Relaxed structures from a DFT study of Si on Ga's site at the As core of the 30° Shockley partial in GaAs (F-43m)

They can include metastable forms and reference structures, such as a clean host or a free molecule. Learned potentials proposed many of the starting structures, and made any amorphous part.

The defect in the dipole's cell (As288Ga287Si, charge +1), relaxed in r2SCAN:
576
Lattice="21.4436 -19.6645 0.9696 20.3312 19.6645 -0.8532 0 0 16.0337" pbc="T T T"
As 12.49 9.399 -0.361
Ga 28.723 10.216 -0.283
As 17.198 6.133 -0.185
As 24.152 6.119 -0.152
Ga 19.52 6.941 -0.152
Ga 26.458 6.931 -0.205
As 19.49 9.394 -0.163
As 26.426 9.384 -0.208
Ga 14.829 10.212 -0.233
Ga 21.807 10.205 -0.157
As 14.854 12.673 -0.206
Ga 17.268 3.683 -0.121
Ga 24.22 3.666 -0.099
As 21.806 12.662 -0.121
Ga 17.186 13.486 -0.131
Ga 24.115 13.472 -0.147
As 24.135 15.934 -0.072
Ga 15.204 0.415 0.041
Ga 22.027 0.397 0.043
As 17.25 15.942 -0.045
Ga 19.579 16.777 -0.016
As 12.946 -0.458 0.128
Ga 26.862 -2.86 0.235
Ga 12.99 -2.922 0.282
As 31.644 -3.587 0.394
Ga 10.726 -6.302 0.468
Ga 31.624 -6.068 0.494
As 10.752 -3.883 0.478
As 8.392 -7.012 0.603
Ga 6.102 -2.927 0.71
As 6.162 -0.414 0.837
Ga 34 -2.808 0.861
Ga 3.89 0.464 0.947
As 41.223 -0.424 1.104
Ga 38.931 0.413 1.163
As 4.204 2.894 1.203
As 34.164 -0.366 1.28
Ga 6.563 3.666 1.279
As 6.639 6.126 1.357
Ga 34.487 3.747 1.506
As 34.524 6.19 1.537
Ga 8.981 6.927 1.558
Ga 11.329 10.252 1.617
As 11.435 2.808 1.693
As 32.189 2.994 1.676
As 13.691 6.132 1.721
Ga 29.908 6.992 1.673
As 29.89 9.433 1.698
As 9.572 -0.614 1.793
Ga 13.757 3.68 1.797
Ga 27.68 3.674 1.85
As 27.622 6.132 1.791
Ga 16.023 6.948 1.804
As 16.002 9.402 1.784
As 22.961 9.387 1.843
Ga 18.329 10.213 1.838
Ga 25.27 10.196 1.805
As 25.26 12.651 1.839
As 18.434 2.857 1.908
As 25.383 2.852 1.909
Ga 20.749 3.669 1.918
As 20.681 6.121 1.861
Ga 22.994 6.933 1.853
As 18.341 12.669 1.875
Ga 20.66 13.486 1.895
As 23.219 -0.423 2.045
As 30.044 -0.41 1.954
Ga 25.521 0.399 2.007
As 20.71 15.944 1.979
Ga 23.024 16.773 1.964
As 16.267 -0.415 2.103
Ga 11.769 0.399 2.076
Ga 18.572 0.408 2.062
As 18.726 -16.788 2.209
Ga 21.034 -15.953 2.178
As 21.043 -3.686 2.187
Ga 16.409 -2.868 2.212
Ga 23.356 -2.873 2.189
As 21.101 -13.5 2.251
Ga 16.494 -12.668 2.312
Ga 23.418 -12.679 2.262
As 16.5 -10.218 2.335
As 23.446 -10.225 2.288
Ga 18.808 -9.404 2.29
Ga 25.772 -9.416 2.33
As 18.788 -6.952 2.272
As 25.768 -6.961 2.304
Ga 21.1 -6.138 2.255
As 14.114 -3.703 2.304
As 28.053 -3.681 2.283
Ga 30.374 -2.823 2.32
Ga 14.155 -6.158 2.35
Ga 28.093 -6.137 2.376
Ga 9.55 -3.016 2.417
Ga 32.171 0.653 2.378
As 30.449 -10.263 2.481
Ga 11.873 -9.439 2.466
As 11.858 -6.992 2.494
As 32.794 -6.937 2.534
Ga 7.228 -6.204 2.617
As 7.244 -3.75 2.676
Ga 35.136 -6.15 2.757
As 35.191 -3.693 2.843
Ga 7.508 0.436 2.778
Ga 37.546 -2.89 2.939
As 2.857 -0.425 2.969
Ga 0.561 0.422 3.031
As 37.792 -0.437 3.15
Ga 35.508 0.367 3.246
As 7.8 2.841 3.267
As 35.615 2.857 3.461
Ga 10.18 3.599 3.616
As 10.166 6.078 3.595
Ga 33.376 6.99 3.561
As 12.497 9.409 3.649
Ga 31.083 3.845 3.691
As 31.049 6.261 3.682
Ga 12.498 6.937 3.7
Ga 28.733 10.223 3.72
As 14.93 2.856 3.845
As 28.841 2.859 3.842
As 17.192 6.126 3.825
Ga 26.465 6.944 3.8
As 19.491 9.393 3.844
As 26.431 9.398 3.799
Ga 14.83 10.223 3.777
As 14.849 12.684 3.806
As 21.918 2.851 3.932
Ga 17.259 3.674 3.893
Ga 24.222 3.667 3.907
As 24.16 6.122 3.854
Ga 19.516 6.938 3.858
Ga 21.808 10.207 3.852
As 21.815 12.665 3.886
Ga 17.181 13.49 3.883
Ga 24.127 13.483 3.861
As 24.178 15.945 3.936
Ga 22.06 0.4 4.038
Ga 28.914 0.378 3.979
As 17.237 15.945 3.975
Ga 19.563 16.776 3.998
As 19.763 -0.418 4.057
As 26.628 -0.425 4.055
Ga 15.059 0.412 4.082
As 22.18 -16.782 4.173
Ga 17.574 -15.962 4.232
Ga 24.501 -15.945 4.193
As 17.575 -3.689 4.213
As 24.531 -3.695 4.217
Ga 19.879 -2.869 4.181
As 12.732 -0.436 4.195
As 17.636 -13.503 4.299
As 24.58 -13.494 4.267
Ga 19.944 -12.681 4.264
Ga 26.914 -12.693 4.327
As 19.962 -10.225 4.291
As 26.952 -10.231 4.345
Ga 22.278 -9.408 4.288
As 15.325 -6.962 4.339
As 22.264 -6.955 4.269
Ga 17.63 -6.141 4.277
Ga 24.586 -6.147 4.292
Ga 12.941 -2.885 4.298
Ga 26.849 -2.869 4.251
As 13.046 -10.237 4.438
Ga 15.346 -9.411 4.351
As 29.299 -6.936 4.406
As 31.661 -3.585 4.399
Ga 29.285 -9.408 4.458
Ga 10.668 -6.143 4.489
Ga 31.63 -6.067 4.5
As 10.636 -3.66 4.505
As 8.38 -6.989 4.607
Ga 6.161 -2.903 4.733
As 6.409 -0.438 4.829
Ga 34.042 -2.845 4.855
Ga 4.086 0.425 4.946
Ga 32.257 0.648 4.862
As 41.167 -0.423 5.127
Ga 38.873 0.416 5.201
As 4.246 2.879 5.204
As 34.382 -0.432 5.276
Ga 6.589 3.687 5.268
As 6.647 6.144 5.365
Ga 34.509 3.753 5.485
As 34.532 6.195 5.544
As 32.228 2.974 5.639
Ga 8.988 6.937 5.559
Ga 11.331 10.26 5.624
As 11.389 2.791 5.715
As 13.681 6.118 5.734
Ga 29.901 7.005 5.711
As 29.886 9.445 5.716
Ga 13.729 3.657 5.814
Ga 27.671 3.68 5.828
As 27.616 6.137 5.799
Ga 16.015 6.94 5.813
As 16 9.397 5.79
Ga 18.328 10.209 5.845
Ga 25.269 10.194 5.815
As 30.244 -0.353 5.948
As 18.441 2.858 5.914
As 25.375 2.852 5.918
Ga 20.753 3.67 5.925
As 20.684 6.122 5.868
Ga 22.996 6.932 5.858
As 22.96 9.385 5.851
As 25.256 12.646 5.853
As 18.344 12.665 5.88
Ga 20.663 13.486 5.899
Ga 18.596 0.409 6.036
Ga 25.483 0.399 6.045
As 20.718 15.943 5.978
Ga 23.031 16.781 5.957
As 16.303 -0.42 6.054
As 23.192 -0.426 6.071
As 18.715 -16.786 6.221
Ga 21.027 -15.953 6.189
As 21.039 -3.687 6.201
Ga 16.412 -2.872 6.206
Ga 23.352 -2.876 6.202
As 21.099 -13.498 6.26
Ga 16.5 -12.665 6.318
Ga 23.416 -12.672 6.271
As 16.501 -10.215 6.347
As 23.448 -10.219 6.295
Ga 18.809 -9.403 6.301
Ga 25.776 -9.41 6.338
As 18.785 -6.951 6.286
As 25.777 -6.952 6.31
Ga 14.16 -6.162 6.345
Ga 21.098 -6.139 6.267
As 14.118 -3.708 6.283
As 28.076 -3.662 6.287
Ga 30.402 -2.785 6.318
Ga 11.627 0.39 6.268
Ga 11.873 -9.444 6.442
As 11.862 -7.001 6.438
Ga 28.105 -6.122 6.382
As 30.452 -10.255 6.488
As 32.792 -6.93 6.546
Ga 7.224 -6.213 6.639
Ga 9.521 -3.006 6.63
As 7.223 -3.77 6.724
Ga 35.133 -6.145 6.777
As 35.179 -3.687 6.879
As 2.878 -0.416 6.923
Ga 37.529 -2.876 6.959
Ga 0.585 0.424 6.996
Ga 7.355 0.44 6.969
As 37.716 -0.417 7.203
As 9.519 -0.612 7.258
Ga 35.416 0.444 7.335
As 7.76 2.859 7.287
As 35.599 2.903 7.481
Ga 10.151 3.614 7.628
As 10.157 6.09 7.604
Ga 33.369 6.994 7.568
Ga 31.085 3.726 7.675
As 31.068 6.18 7.677
Ga 12.493 6.941 7.706
As 12.497 9.412 7.655
Ga 28.72 10.225 7.734
As 14.952 2.856 7.849
As 28.813 2.882 7.839
As 17.199 6.135 7.832
Ga 26.458 6.933 7.812
As 26.425 9.387 7.809
Ga 14.833 10.219 7.783
As 14.858 12.679 7.812
Ga 29 0.437 7.912
As 21.915 2.849 7.943
Ga 17.267 3.685 7.896
Ga 24.22 3.667 7.918
As 24.152 6.12 7.865
Ga 19.521 6.942 7.865
As 19.491 9.395 7.854
Ga 21.807 10.206 7.86
As 21.806 12.662 7.897
Ga 17.19 13.49 7.886
Ga 24.113 13.476 7.869
As 24.138 15.933 7.947
As 26.7 -0.413 8.031
As 17.255 15.945 7.973
Ga 19.584 16.779 8.001
As 19.724 -0.416 8.077
Ga 15.22 0.418 8.063
Ga 22.027 0.397 8.059
As 22.19 -16.781 8.172
Ga 17.576 -15.957 8.247
Ga 24.514 -15.947 8.182
As 17.56 -3.685 8.225
As 24.542 -3.688 8.223
Ga 19.867 -2.867 8.192
As 12.974 -0.454 8.15
As 17.636 -13.5 8.31
As 24.585 -13.495 8.267
Ga 19.945 -12.679 8.274
Ga 26.917 -12.688 8.331
As 19.967 -10.224 8.299
Ga 22.282 -9.407 8.297
As 22.271 -6.953 8.276
Ga 17.618 -6.138 8.288
Ga 24.593 -6.143 8.3
Ga 12.989 -2.916 8.303
Ga 26.862 -2.861 8.252
As 13.026 -10.219 8.447
As 26.952 -10.228 8.355
Ga 15.335 -9.411 8.36
As 15.311 -6.958 8.351
As 29.296 -6.935 8.416
As 31.645 -3.585 8.411
Ga 29.284 -9.406 8.465
Ga 10.728 -6.306 8.489
Ga 31.625 -6.065 8.511
As 10.758 -3.895 8.495
As 8.389 -7.002 8.619
Ga 6.097 -2.899 8.747
Ga 34.001 -2.806 8.877
As 6.145 -0.423 8.913
Ga 3.907 0.452 8.991
As 41.236 -0.422 9.123
Ga 38.941 0.413 9.181
As 4.216 2.893 9.219
As 34.165 -0.364 9.295
Ga 6.573 3.699 9.272
As 6.637 6.15 9.383
Ga 34.487 3.747 9.522
As 34.524 6.19 9.553
Ga 8.982 6.939 9.568
Ga 11.331 10.259 9.632
As 11.432 2.817 9.694
As 32.189 2.994 9.691
As 13.694 6.137 9.735
Ga 29.907 6.992 9.689
As 29.891 9.433 9.711
As 9.6 -0.62 9.784
Ga 13.751 3.683 9.81
As 27.622 6.131 9.807
Ga 16.024 6.95 9.821
As 16.004 9.405 9.801
Ga 25.271 10.199 9.823
As 18.436 2.858 9.924
As 25.383 2.852 9.926
Ga 20.75 3.67 9.935
Ga 27.68 3.674 9.866
As 20.682 6.123 9.878
Ga 22.995 6.934 9.87
As 22.962 9.388 9.86
Ga 18.33 10.215 9.855
As 18.342 12.671 9.893
As 25.263 12.654 9.855
Ga 20.661 13.488 9.912
As 30.044 -0.41 9.971
Ga 25.521 0.399 10.024
As 20.712 15.945 9.998
Ga 23.026 16.776 9.978
As 16.28 -0.415 10.123
As 23.219 -0.423 10.062
Ga 11.779 0.406 10.081
Ga 18.58 0.409 10.082
As 18.728 -16.787 10.225
Ga 21.035 -15.954 10.19
As 21.043 -3.686 10.204
Ga 16.412 -2.867 10.23
Ga 23.357 -2.874 10.206
As 21.103 -13.5 10.267
Ga 16.495 -12.668 10.328
Ga 23.421 -12.679 10.275
As 23.448 -10.225 10.304
Ga 18.808 -9.404 10.306
As 18.788 -6.952 10.288
As 25.769 -6.961 10.323
Ga 21.1 -6.138 10.271
As 14.117 -3.703 10.321
As 28.053 -3.681 10.3
Ga 30.374 -2.822 10.337
As 16.5 -10.218 10.351
Ga 25.774 -9.417 10.35
Ga 14.156 -6.158 10.368
Ga 28.094 -6.136 10.394
Ga 9.56 -3.008 10.426
Ga 32.171 0.654 10.393
As 30.45 -10.253 10.498
Ga 11.874 -9.442 10.485
As 11.861 -6.996 10.514
As 32.795 -6.932 10.551
Ga 7.231 -6.198 10.64
As 7.252 -3.744 10.699
Ga 35.137 -6.147 10.774
Ga 7.535 0.437 10.778
As 35.192 -3.691 10.86
Ga 37.546 -2.888 10.955
As 2.855 -0.423 11.006
Ga 0.559 0.423 11.062
As 37.792 -0.435 11.164
Ga 35.507 0.367 11.261
As 7.801 2.845 11.265
As 35.615 2.857 11.477
Ga 10.175 3.607 11.611
As 10.167 6.083 11.606
Ga 33.377 6.988 11.578
Ga 31.083 3.845 11.706
As 31.049 6.26 11.697
Ga 12.499 6.939 11.712
As 12.497 9.41 11.665
Ga 28.737 10.215 11.736
As 17.193 6.128 11.841
Ga 26.465 6.942 11.817
As 26.432 9.395 11.815
Ga 14.83 10.224 11.793
As 14.848 12.685 11.823
As 14.932 2.857 11.856
As 21.919 2.851 11.949
As 28.841 2.858 11.858
Ga 17.261 3.675 11.908
Ga 24.222 3.667 11.924
As 24.16 6.122 11.871
Ga 19.517 6.94 11.875
As 19.492 9.395 11.861
Ga 21.81 10.209 11.868
As 21.819 12.669 11.903
Ga 17.18 13.49 11.899
Ga 24.133 13.485 11.876
Ga 28.914 0.377 11.996
As 17.234 15.945 11.992
As 24.181 15.953 11.954
Ga 19.559 16.776 12.014
As 19.766 -0.418 12.078
As 26.628 -0.425 12.072
Ga 15.067 0.414 12.098
Ga 22.063 0.4 12.057
As 22.177 -16.78 12.189
Ga 17.574 -15.962 12.247
Ga 24.497 -15.943 12.19
As 17.578 -3.69 12.231
As 24.532 -3.695 12.235
Ga 19.881 -2.869 12.199
As 12.738 -0.435 12.201
As 17.636 -13.503 12.315
As 24.579 -13.493 12.284
Ga 19.944 -12.68 12.279
As 19.962 -10.225 12.307
Ga 22.278 -9.408 12.304
As 22.265 -6.955 12.285
Ga 17.631 -6.142 12.294
Ga 24.586 -6.147 12.31
Ga 12.946 -2.885 12.315
Ga 26.85 -2.869 12.268
Ga 26.914 -12.693 12.35
As 26.952 -10.232 12.37
Ga 15.347 -9.413 12.367
As 15.327 -6.963 12.356
As 29.299 -6.936 12.425
As 31.66 -3.585 12.416
As 13.048 -10.239 12.456
Ga 29.284 -9.408 12.476
Ga 10.672 -6.145 12.507
Ga 31.63 -6.067 12.517
As 10.639 -3.657 12.518
As 8.386 -6.999 12.621
Ga 6.174 -2.916 12.764
Ga 34.041 -2.845 12.871
As 6.445 -0.41 12.91
Ga 32.256 0.648 12.877
Ga 4.075 0.435 12.986
As 41.152 -0.423 13.147
Ga 38.862 0.417 13.22
As 4.227 2.884 13.215
As 34.381 -0.432 13.292
Ga 6.571 3.659 13.251
As 6.649 6.118 13.389
Ga 34.509 3.752 13.502
As 34.532 6.193 13.561
Ga 8.986 6.926 13.572
Ga 11.328 10.254 13.641
As 11.39 2.803 13.717
As 32.227 2.973 13.655
As 13.68 6.118 13.748
Ga 29.902 7.001 13.728
As 29.889 9.44 13.733
Ga 13.74 3.659 13.828
Ga 27.671 3.679 13.845
As 27.617 6.136 13.816
Ga 16.015 6.939 13.83
As 15.999 9.396 13.807
Ga 25.268 10.187 13.832
As 18.441 2.857 13.93
As 25.376 2.852 13.935
Ga 20.753 3.669 13.942
As 20.683 6.121 13.884
Ga 22.996 6.93 13.874
As 22.959 9.383 13.868
Ga 18.327 10.208 13.862
As 25.253 12.64 13.869
As 18.343 12.664 13.896
Ga 20.662 13.484 13.915
As 30.244 -0.353 13.965
As 20.712 15.941 13.994
Ga 23.024 16.775 13.973
As 16.302 -0.421 14.072
As 23.193 -0.425 14.09
Ga 18.596 0.408 14.055
Ga 25.484 0.398 14.063
As 18.712 -16.785 14.238
Ga 21.024 -15.95 14.203
As 21.04 -3.688 14.219
Ga 16.415 -2.874 14.224
Ga 23.352 -2.875 14.219
As 21.096 -13.497 14.277
Ga 16.5 -12.666 14.335
Ga 23.412 -12.671 14.285
As 23.447 -10.218 14.312
Ga 18.809 -9.404 14.318
As 18.786 -6.952 14.303
As 25.776 -6.951 14.33
Ga 21.099 -6.139 14.284
As 14.121 -3.71 14.299
As 28.076 -3.662 14.304
Ga 30.402 -2.786 14.335
Ga 11.644 0.416 14.258
As 16.501 -10.216 14.364
Ga 25.775 -9.409 14.358
Ga 14.163 -6.164 14.362
Ga 28.105 -6.123 14.4
As 30.45 -10.264 14.507
Ga 11.875 -9.446 14.46
As 11.864 -7.001 14.456
As 32.79 -6.935 14.563
Ga 9.51 -3.025 14.636
Ga 7.227 -6.247 14.653
As 7.226 -3.801 14.739
Ga 35.13 -6.148 14.794
As 35.175 -3.689 14.896
As 2.855 -0.42 14.938
Ga 37.525 -2.877 14.976
Ga 0.564 0.428 15.013
Si 7.376 0.405 15.01
As 37.707 -0.418 15.221
As 9.493 -0.602 15.299
As 7.74 2.784 15.287
Ga 35.41 0.444 15.352
As 35.598 2.902 15.498
As 10.142 6.064 15.622
Ga 33.369 6.993 15.585
Ga 10.178 3.583 15.659
Ga 31.085 3.725 15.693
As 31.068 6.179 15.696
Ga 12.488 6.925 15.724
Ga 29.001 0.438 15.929
As 14.95 2.854 15.865
As 28.813 2.882 15.856
As 26.701 -0.413 16.049
As 21.914 2.849 15.96
As 19.724 -0.417 16.095
As 22.184 -16.779 16.189
Ga 24.505 -15.94 16.198
As 17.561 -3.685 16.242
As 24.542 -3.687 16.241
Ga 19.867 -2.868 16.209
Ga 17.575 -15.957 16.265
As 17.635 -13.5 16.327
As 24.58 -13.492 16.283
Ga 19.943 -12.679 16.292
Ga 26.916 -12.698 16.348
As 19.966 -10.224 16.317
Ga 22.281 -9.407 16.315
As 22.271 -6.953 16.294
Ga 17.619 -6.14 16.305
Ga 24.592 -6.141 16.317
As 26.951 -10.236 16.372
Ga 15.336 -9.412 16.377
As 15.312 -6.959 16.369
As 29.295 -6.939 16.434
As 13.026 -10.22 16.465
Ga 29.283 -9.412 16.483
